Relaxed surfaces of Nb6AlSn (Pm-3)

Miller indices refer to the conventional cell with roughly a = 5.3 Å. A slab's termination, or an adsorbate's site, needn't be the most stable one. Unless it was free, the lattice is the bulk crystal's, which may come from another functional.

A (100) slab (2 Al, 12 Nb and 2 Sn atoms, net moment 0.1 μB), relaxed in r2SCAN with the first 8 atoms held:
16
Lattice="5.2443 0 0 0 5.2443 0 0 0 23.912" pbc="T T F"
Nb 0 2.622 9.921
Nb 1.265 0 11.278
Nb 3.979 0 11.278
Sn 2.622 2.622 11.278
Nb 0 2.622 12.634
Al 0 0 13.9
Nb 2.622 1.265 13.9
Nb 2.622 3.979 13.9
Nb 0 2.622 7.465
Al 0 0 8.689
Nb 2.622 1.345 8.684
Nb 2.622 3.899 8.684
Nb 0 2.622 15.326
Nb 1.272 0 16.316
Nb 3.972 0 16.316
Sn 2.622 2.622 16.662

A (100) slab (4 Al, 24 Nb and 4 Sn atoms, net moment 3 μB), relaxed in r2SCAN with the first 14 atoms held:
32
Lattice="7.4166 0 0 0 7.4166 0 0 0 25.2686" pbc="T T F"
Sn 3.708 0 11.278
Nb 6.522 0.895 11.278
Nb 4.603 2.813 11.278
Sn 0 3.708 11.278
Nb 2.813 4.603 11.278
Nb 0.895 6.522 11.278
Nb 1.854 1.854 12.634
Nb 5.562 5.562 12.634
Al 0 0 13.9
Nb 4.668 0.959 13.9
Nb 6.457 2.749 13.9
Al 3.708 3.708 13.9
Nb 0.959 4.668 13.9
Nb 2.749 6.457 13.9
Nb 1.854 1.854 7.437
Al 0.013 0.013 8.684
Nb 4.55 0.956 8.713
Nb 6.574 2.752 8.713
Al 3.695 3.695 8.684
Nb 0.956 4.55 8.713
Nb 2.752 6.574 8.713
Nb 5.562 5.562 9.777
Nb 1.854 1.854 9.91
Nb 5.562 5.562 15.182
Nb 1.854 1.854 15.309
Nb 6.475 0.837 16.344
Nb 4.65 2.872 16.344
Nb 2.872 4.65 16.344
Nb 0.837 6.475 16.344
Sn 3.639 0.069 16.719
Sn 0.069 3.639 16.719
Nb 5.562 5.562 17.659

A (111) slab (8 Al, 48 Nb and 8 Sn atoms), relaxed in r2SCAN:
64
Lattice="7.4166 0 0 0 12.8459 0 0 0 26.8912" pbc="T T F"
Al 0.01 12.843 7.763
Nb 2.997 0.664 8.288
Nb 5.372 2.267 8.326
Nb 2.763 3.43 8.318
Nb 1.58 8.749 8.326
Nb 6.468 9.943 8.336
Nb 6.746 7.082 8.374
Sn 0.003 4.281 8.807
Sn 3.701 10.712 8.845
Nb 5.505 0.109 9.702
Nb 1.058 1.597 9.708
Nb 4.531 4.694 9.69
Nb 1.805 6.588 9.694
Nb 4.789 8.007 9.702
Nb 0.857 11.136 9.72
Al 3.705 2.127 10.584
Al 0.001 8.583 10.614
Nb 6.44 2.681 11.132
Nb 1.893 4.261 11.107
Nb 6.504 5.94 11.109
Nb 2.748 9.084 11.134
Nb 5.574 10.668 11.156
Nb 2.797 12.345 11.163
Sn 7.409 0.004 11.962
Sn 3.713 6.422 11.954
Nb 4.613 0.463 12.692
Nb 1.816 2.181 12.688
Nb 4.702 3.766 12.667
Nb 0.927 6.907 12.687
Nb 5.506 8.605 12.695
Nb 0.98 10.198 12.716
Al 0.006 4.289 13.435
Al 3.702 10.698 13.456
Nb 6.512 1.678 14.199
Nb 2.729 4.789 14.175
Nb 5.619 6.382 14.196
Nb 2.781 8.08 14.205
Nb 6.423 11.221 14.224
Nb 1.893 12.806 14.203
Sn 3.716 2.137 14.93
Sn 7.411 8.564 14.938
Nb 0.911 2.642 15.729
Nb 5.551 4.319 15.735
Nb 0.961 5.903 15.758
Nb 4.621 9.047 15.782
Nb 1.815 10.725 15.784
Nb 4.685 12.306 15.76
Al 0.003 0.014 16.308
Al 3.707 6.404 16.278
Nb 2.65 0.544 17.183
Nb 5.62 2.032 17.19
Nb 2.851 3.851 17.171
Nb 6.335 6.98 17.189
Nb 1.903 8.399 17.197
Nb 6.594 10.293 17.201
Sn 0.007 4.274 18.046
Sn 3.705 10.705 18.084
Nb 4.379 7.905 18.518
Nb 0.712 1.477 18.603
Nb 4.657 5.044 18.555
Nb 2.129 6.238 18.565
Nb 0.946 11.557 18.573
Nb 5.752 12.72 18.565
Al 3.699 2.144 19.128

A (211) slab (5 Al, 30 Nb and 5 Sn atoms, net moment 1.5 μB), relaxed in r2SCAN:
40
Lattice="7.4166 0 0 0 9.0834 0 0 0 24.4517" pbc="T T F"
Nb 0.981 2.426 7.7
Nb 6.391 6.761 7.679
Sn 3.745 1.413 7.802
Nb 5.75 3.602 8.015
Al 3.697 5.944 8.102
Nb 1.839 8.107 8.057
Nb 6.652 0.82 8.582
Nb 0.817 5.282 8.578
Nb 2.71 3.745 9.543
Nb 4.645 8.276 9.484
Nb 1.815 0.761 10.007
Nb 5.602 5.231 10.022
Al 0.005 3.03 10.213
Sn 7.399 7.56 10.204
Nb 4.689 2.251 10.561
Nb 2.789 6.864 10.61
Nb 6.424 0.761 11.662
Nb 0.939 5.259 11.696
Al 3.708 0 12.226
Nb 1.921 2.25 12.181
Sn 3.708 4.542 12.226
Nb 5.495 6.833 12.271
Nb 6.478 3.824 12.755
Nb 0.993 8.322 12.79
Nb 4.627 2.219 13.842
Nb 2.728 6.832 13.891
Sn 0.018 1.524 14.248
Al 7.412 6.054 14.239
Nb 1.814 3.852 14.429
Nb 5.602 8.322 14.445
Nb 4.707 5.339 14.909
Nb 2.771 0.807 14.967
Nb 6.6 3.801 15.874
Nb 0.764 8.263 15.87
Al 3.719 3.139 16.35
Nb 5.577 0.977 16.394
Nb 1.667 5.482 16.436
Sn 3.672 7.67 16.65
Nb 1.026 2.322 16.773
Nb 6.436 6.657 16.751

A (210) slab (10 Al, 60 Nb and 10 Sn atoms, net moment 2.9 μB), relaxed in r2SCAN:
80
Lattice="5.2443 0 0 0 23.4533 0 0 0 26.5067" pbc="T T F"
Al 0 23.28 7.65
Sn 2.622 3.422 8.312
Nb 0 4.817 8.274
Sn 2.622 15.15 8.253
Nb 0 16.545 8.283
Nb 2.622 0.383 8.546
Nb 2.622 12.093 8.636
Nb 2.622 6.421 8.651
Nb 1.398 9.321 8.737
Nb 3.846 9.321 8.737
Nb 2.622 18.131 8.657
Nb 1.364 21.056 8.712
Nb 3.88 21.056 8.712
Nb 0 2.319 9.128
Nb 0 14.142 9.236
Al 0 7.047 9.869
Al 0 18.769 9.883
Nb 0 11.705 10.149
Nb 0 0.056 10.368
Nb 2.622 1.758 10.84
Nb 1.288 4.649 10.804
Nb 3.956 4.649 10.804
Nb 2.622 13.462 10.808
Nb 1.287 16.353 10.809
Nb 3.958 16.353 10.809
Nb 2.622 7.602 10.877
Nb 2.622 19.326 10.881
Sn 2.622 10.55 11.02
Sn 2.622 22.281 10.997
Nb 0 9.32 11.554
Nb 0 21.048 11.558
Al 0 2.361 12.064
Al 0 14.034 12.056
Nb 0 7.046 12.718
Nb 0 18.777 12.734
Nb 2.622 14.671 13.15
Nb 1.263 0.025 13.242
Nb 3.982 0.025 13.242
Nb 2.622 2.943 13.157
Sn 2.622 5.863 13.253
Nb 2.622 8.784 13.35
Nb 1.263 11.702 13.265
Nb 3.982 11.702 13.265
Sn 2.622 17.59 13.253
Nb 2.622 20.509 13.357
Nb 0 4.681 13.789
Nb 0 16.403 13.772
Al 0 9.366 14.443
Al 0 21.146 14.451
Nb 0 14.132 14.949
Nb 0 2.406 14.953
Sn 2.622 1.177 15.486
Sn 2.622 12.898 15.51
Nb 2.622 4.125 15.629
Nb 2.622 15.854 15.626
Nb 1.288 7.077 15.703
Nb 3.956 7.077 15.703
Nb 2.622 9.969 15.667
Nb 1.287 18.827 15.697
Nb 3.958 18.827 15.697
Nb 2.622 21.718 15.699
Nb 0 11.67 16.138
Nb 0 0.022 16.357
Al 0 4.68 16.637
Al 0 16.411 16.624
Nb 0 21.038 17.271
Nb 0 9.407 17.379
Nb 1.398 2.406 17.77
Nb 3.846 2.406 17.77
Nb 1.364 14.124 17.794
Nb 3.88 14.124 17.794
Nb 2.622 17.049 17.849
Nb 2.622 5.305 17.856
Nb 2.622 23.087 17.871
Nb 2.622 11.343 17.961
Nb 0 6.91 18.232
Sn 2.622 8.305 18.194
Nb 0 18.635 18.224
Sn 2.622 20.03 18.254
Al 0 11.9 18.856

A (201) slab (10 Al, 60 Nb and 10 Sn atoms), relaxed in r2SCAN:
80
Lattice="5.2443 0 0 0 23.4533 0 0 0 26.5067" pbc="T T F"
Sn 2.622 1.236 7.389
Nb 2.622 20.056 8.126
Nb 2.622 8.341 8.16
Nb 0 0.818 8.563
Al 0 9.507 8.603
Al 0 21.243 8.625
Nb 1.229 3.451 8.747
Nb 4.015 3.451 8.747
Nb 0 6.726 8.687
Nb 0 12.555 8.682
Nb 0 18.454 8.669
Nb 1.196 15.16 8.781
Nb 4.048 15.16 8.781
Nb 2.622 10.513 9.204
Nb 2.622 22.259 9.152
Sn 2.622 17.612 9.645
Sn 2.622 5.886 9.669
Nb 2.622 12.969 10.247
Nb 2.622 1.185 10.332
Nb 0 16.987 10.822
Nb 0 5.278 10.851
Nb 1.263 8.236 10.883
Nb 3.981 8.236 10.883
Nb 0 11.217 10.863
Nb 1.257 19.944 10.88
Nb 3.987 19.944 10.88
Nb 0 22.929 10.875
Al 0 2.341 11.006
Al 0 14.068 11.048
Nb 2.622 3.544 11.482
Nb 2.622 15.292 11.484
Sn 2.622 10.574 12.096
Sn 2.622 22.26 12.086
Nb 2.622 5.926 12.664
Nb 2.622 17.656 12.653
Nb 1.274 1.156 13.23
Nb 3.97 1.156 13.23
Nb 0 9.905 13.24
Nb 0 21.643 13.246
Nb 0 4.167 13.267
Al 0 7.036 13.253
Nb 1.274 12.916 13.277
Nb 3.97 12.916 13.277
Nb 0 15.883 13.261
Al 0 18.763 13.253
Nb 2.622 8.146 13.843
Nb 2.622 19.869 13.853
Sn 2.622 3.498 14.41
Sn 2.622 15.265 14.42
Nb 2.622 10.528 15.025
Nb 2.622 22.233 15.022
Al 0 0.004 15.459
Al 0 11.731 15.5
Nb 0 2.855 15.644
Nb 1.263 5.836 15.623
Nb 3.981 5.836 15.623
Nb 0 14.596 15.631
Nb 1.257 17.581 15.627
Nb 3.987 17.581 15.627
Nb 0 8.794 15.655
Nb 0 20.538 15.685
Nb 2.622 12.886 16.174
Nb 2.622 1.103 16.26
Sn 2.622 8.186 16.838
Sn 2.622 19.913 16.862
Nb 2.622 3.559 17.302
Nb 2.622 15.266 17.355
Nb 1.196 22.366 17.726
Nb 4.048 22.366 17.726
Nb 0 1.517 17.824
Nb 0 7.346 17.82
Nb 1.229 10.621 17.759
Nb 4.015 10.621 17.759
Nb 0 19.071 17.837
Al 0 4.565 17.903
Nb 0 13.254 17.944
Al 0 16.283 17.882
Nb 2.622 5.731 18.346
Nb 2.622 17.469 18.381
Sn 2.622 12.836 19.118

A (110) slab (6 Al, 36 Nb and 6 Sn atoms, net moment 1.2 μB), relaxed in r2SCAN with the first 20 atoms held:
48
Lattice="7.4166 0 0 0 10.4886 0 0 0 25.8404" pbc="T T F"
Nb 0.895 2.622 11.034
Nb 0.895 7.866 11.034
Nb 2.749 0 11.098
Nb 2.749 5.244 11.098
Nb 5.562 1.265 11.993
Nb 5.562 3.979 11.993
Nb 5.562 6.51 11.993
Nb 5.562 9.223 11.993
Nb 0.959 0 12.888
Nb 0.959 5.244 12.888
Nb 2.813 2.622 12.952
Nb 2.813 7.866 12.952
Al 3.708 0 13.847
Sn 0 2.622 13.847
Al 3.708 5.244 13.847
Sn 0 7.866 13.847
Nb 4.603 2.622 14.742
Nb 4.603 7.866 14.742
Nb 6.457 0 14.807
Nb 6.457 5.244 14.807
Nb 6.761 0 7.639
Nb 6.761 5.244 7.639
Nb 1.699 1.224 8.468
Nb 1.699 4.021 8.468
Nb 1.699 6.468 8.468
Nb 1.699 9.265 8.468
Nb 6.538 2.622 9.108
Nb 6.538 7.866 9.108
Nb 4.806 0 9.229
Nb 4.806 5.244 9.229
Sn 3.745 2.622 10.096
Sn 3.745 7.866 10.096
Al 7.398 0 10.283
Al 7.398 5.244 10.283
Nb 1.874 1.291 15.748
Nb 1.874 3.954 15.748
Nb 1.874 6.535 15.748
Nb 1.874 9.198 15.748
Nb 4.503 0 16.612
Nb 6.553 2.622 16.615
Nb 4.503 5.244 16.612
Nb 6.553 7.866 16.615
Al 7.353 0 17.424
Al 7.353 5.244 17.424
Sn 3.88 2.622 17.63
Sn 3.88 7.866 17.63
Nb 1.165 2.622 18.103
Nb 1.165 7.866 18.103

A (221) slab (12 Al, 72 Nb and 12 Sn atoms), relaxed in r2SCAN:
96
Lattice="11.7267 0 0 -4.6907 14.072 0 0 0 25.2686" pbc="T T F"
Sn 1.168 0.415 7.354
Nb 8.24 5.989 7.72
Nb 5.761 12.966 7.661
Nb 8.206 0.494 8.074
Nb 5.905 7.518 8.089
Nb 5.696 4.775 8.374
Nb -2.716 11.821 8.399
Nb 3.251 11.785 8.388
Nb -0.276 4.676 8.479
Al 2.479 4.792 8.495
Al 0.058 11.832 8.501
Nb 10.472 1.495 8.836
Nb 8.137 8.55 8.884
Nb 3.424 0.306 9.127
Sn 5.852 1.938 9.074
Nb 8.26 3.875 9.145
Sn 3.505 8.954 9.064
Nb 1.052 7.302 9.177
Nb 5.889 10.899 9.179
Nb 1.216 2.357 9.545
Nb -1.142 9.413 9.621
Nb -1.725 6.268 9.938
Nb 4.262 6.232 10.006
Nb -4.126 13.277 9.994
Nb 1.884 13.264 10.009
Al 7.123 6.27 10.228
Al 4.734 13.31 10.214
Nb 3.516 3.079 10.489
Nb 1.121 10.086 10.466
Nb 5.905 8.771 10.84
Nb 8.233 1.738 10.864
Sn -1.154 3.528 10.95
Nb 1.128 5.385 10.856
Sn -3.498 10.58 10.942
Nb -1.241 12.421 10.87
Nb 5.904 3.936 11.277
Nb 3.535 10.968 11.272
Al 2.362 0.794 11.779
Nb 5.255 0.778 11.768
Nb 11.227 0.803 11.764
Al 0.013 7.82 11.812
Nb 2.899 7.815 11.765
Nb 8.878 7.85 11.762
Nb 8.194 4.62 12.22
Nb 5.841 11.66 12.206
Nb 1.247 3.282 12.599
Sn 3.529 5.09 12.638
Nb -1.122 10.316 12.594
Sn 1.161 12.109 12.631
Nb 5.813 6.883 12.674
Nb 3.443 13.917 12.67
Nb -3.503 12.579 13.049
Nb -1.15 5.539 13.063
Nb 4.126 2.349 13.5
Al 7.019 2.333 13.489
Nb 9.881 2.324 13.505
Nb 7.539 9.35 13.507
Nb 1.792 9.384 13.503
Al 4.678 9.379 13.457
Nb 1.155 6.231 13.997
Nb -1.213 13.263 13.992
Sn 8.188 6.62 14.326
Sn 5.845 13.671 14.319
Nb 1.149 1.389 14.405
Nb 5.932 4.778 14.398
Nb -1.215 8.428 14.428
Nb 3.563 11.814 14.413
Nb 5.865 0.048 14.78
Nb 3.57 7.113 14.803
Al -2.433 10.929 15.041
Al -0.043 3.889 15.055
Nb 2.807 3.935 15.259
Nb 8.817 3.922 15.275
Nb 6.416 10.931 15.33
Nb 0.428 10.967 15.262
Nb 5.832 7.786 15.647
Nb 8.165 0.77 15.724
Nb 5.957 2.821 16.141
Nb -1.199 6.3 16.09
Nb 3.639 9.897 16.091
Nb -3.569 13.324 16.124
Sn 3.529 1.189 16.194
Sn 1.185 8.245 16.205
Nb 10.636 1.632 16.432
Nb 8.281 8.649 16.385
Al 4.632 5.367 16.767
Al 2.212 12.407 16.774
Nb 4.967 12.523 16.789
Nb 1.439 5.414 16.88
Nb 7.407 5.379 16.869
Nb -1.006 12.424 16.895
Nb 1.175 2.634 17.194
Nb -1.214 9.681 17.18
Nb -3.549 11.21 17.549
Nb -1.07 4.233 17.608
Sn 8.214 2.712 17.915

A (312) slab (8 Al, 48 Nb and 8 Sn atoms, net moment 1.7 μB), relaxed in r2SCAN with the first 24 atoms held:
64
Lattice="9.0834 0 0 -3.0278 11.329 0 0 0 25.6546" pbc="T T F"
Nb 2.245 6.669 11.232
Nb 3.811 9.473 11.257
Nb 0.783 2.051 11.595
Al 0 4.855 11.619
Sn 4.542 4.855 11.619
Nb -0.783 7.659 11.644
Nb 5.272 0.237 11.982
Nb 6.839 3.042 12.006
Nb -0.783 10.715 12.634
Nb 3.811 2.19 12.658
Nb 8.3 0.376 13.045
Nb 6.839 6.097 12.996
Sn 1.514 8.901 13.021
Al 6.056 8.901 13.021
Nb 2.245 4.284 13.383
Nb 3.811 7.088 13.408
Nb -0.783 3.432 14.035
Nb 0.783 6.236 14.06
Sn 1.514 1.618 14.422
Al 6.056 1.618 14.422
Nb 5.272 4.423 14.447
Nb 3.811 10.143 14.398
Nb -0.783 8.33 14.785
Nb 0.783 11.134 14.809
Sn 1.529 3.979 7.411
Al 5.86 4.082 7.639
Nb 6.696 1.457 7.671
Nb 5.215 7.044 7.709
Nb 3.673 2.049 7.818
Nb -0.586 10.769 8.044
Nb 0.874 1.337 8.59
Nb 5.141 9.83 8.572
Nb 3.734 5.351 8.834
Sn -1.454 8.065 8.755
Al 2.936 8.093 8.901
Nb 2.268 11.056 8.873
Nb -0.774 3.432 9.125
Nb 0.678 6.103 9.164
Nb 5.238 2.572 9.87
Nb 6.845 5.464 9.889
Nb 2.282 3.632 10.233
Nb 0.767 9.397 10.187
Al 3.052 0.843 10.325
Sn 7.59 0.81 10.286
Nb 5.254 7.503 10.543
Nb -2.221 10.343 10.507
Nb 5.278 7.454 15.555
Nb -2.24 10.326 15.566
Al 3.026 5.623 15.65
Nb 2.311 8.407 15.776
Nb 3.769 2.825 15.92
Sn -1.481 5.637 15.85
Nb 8.204 1.1 16.073
Nb 0.912 3.835 16.26
Nb 5.365 0.336 16.805
Nb 6.755 2.928 16.758
Nb 2.325 0.947 17.065
Nb 0.908 6.65 17.117
Al 0.199 9.616 17.111
Sn 4.561 9.794 17.348
Nb 5.171 5.182 17.377
Nb -2.097 8.115 17.353
Nb 3.52 7.096 17.932
Nb 2.648 4.399 18.062

A (321) slab (8 Al, 48 Nb and 8 Sn atoms, net moment 4.7 μB), relaxed in r2SCAN:
64
Lattice="9.0834 0 0 3.0278 11.329 0 0 0 25.2677" pbc="T T F"
Nb 3.581 1.291 7.573
Sn 1.386 3.266 7.56
Nb 8.127 10.048 7.71
Nb 0.996 0.395 7.952
Al 5.961 3.24 7.957
Nb 2.477 5.953 7.96
Nb 8.143 5.029 8.183
Nb 6.715 7.98 8.24
Nb 3.673 8.505 8.793
Nb 5.277 5.942 8.904
Sn 10.631 10.495 9.002
Nb 8.332 2.041 9.137
Nb 9.914 7.533 9.14
Nb 5.209 0.967 9.422
Al 5.992 10.488 9.351
Nb 3.729 3.914 9.467
Nb 9.858 4.684 10.132
Nb 2.204 1.796 10.153
Nb 6.926 3.651 10.508
Nb 8.296 9.33 10.485
Al 3.027 6.454 10.624
Sn 7.578 6.501 10.603
Nb 5.235 8.263 10.871
Nb 3.724 11.169 10.884
Nb 11.334 9.051 11.538
Nb 6.827 0.594 11.564
Sn 4.561 2.433 11.908
Nb 5.269 5.291 11.932
Al 9.063 2.427 11.957
Nb 6.851 10.925 11.994
Nb 2.253 4.209 12.232
Nb 9.857 7.131 12.269
Nb 8.31 5.007 12.999
Nb 6.83 7.929 13.035
Nb 2.233 1.213 13.274
Nb 3.814 6.847 13.336
Al 9.104 9.711 13.311
Sn 4.522 9.705 13.36
Nb 8.312 0.215 13.704
Nb 6.832 3.087 13.73
Nb 5.359 0.969 14.384
Nb 3.849 3.875 14.397
Al 6.057 5.684 14.644
Sn 1.506 5.638 14.665
Nb 0.788 2.808 14.783
Nb 11.241 8.487 14.76
Nb 8.308 7.454 15.136
Nb 6.879 10.342 15.115
Nb 5.355 8.225 15.8
Nb 3.875 11.171 15.846
Al 3.091 1.65 15.917
Nb 8.253 4.605 16.128
Nb 9.835 10.098 16.131
Sn 7.536 1.644 16.266
Nb 3.806 6.196 16.363
Nb 5.411 3.633 16.475
Nb 2.368 4.158 17.027
Nb 10.024 7.109 17.085
Nb 5.059 0.414 17.316
Nb 6.606 6.185 17.307
Al 3.123 8.898 17.311
Nb 0.957 2.091 17.558
Sn 7.698 8.872 17.708
Nb 5.502 10.848 17.695
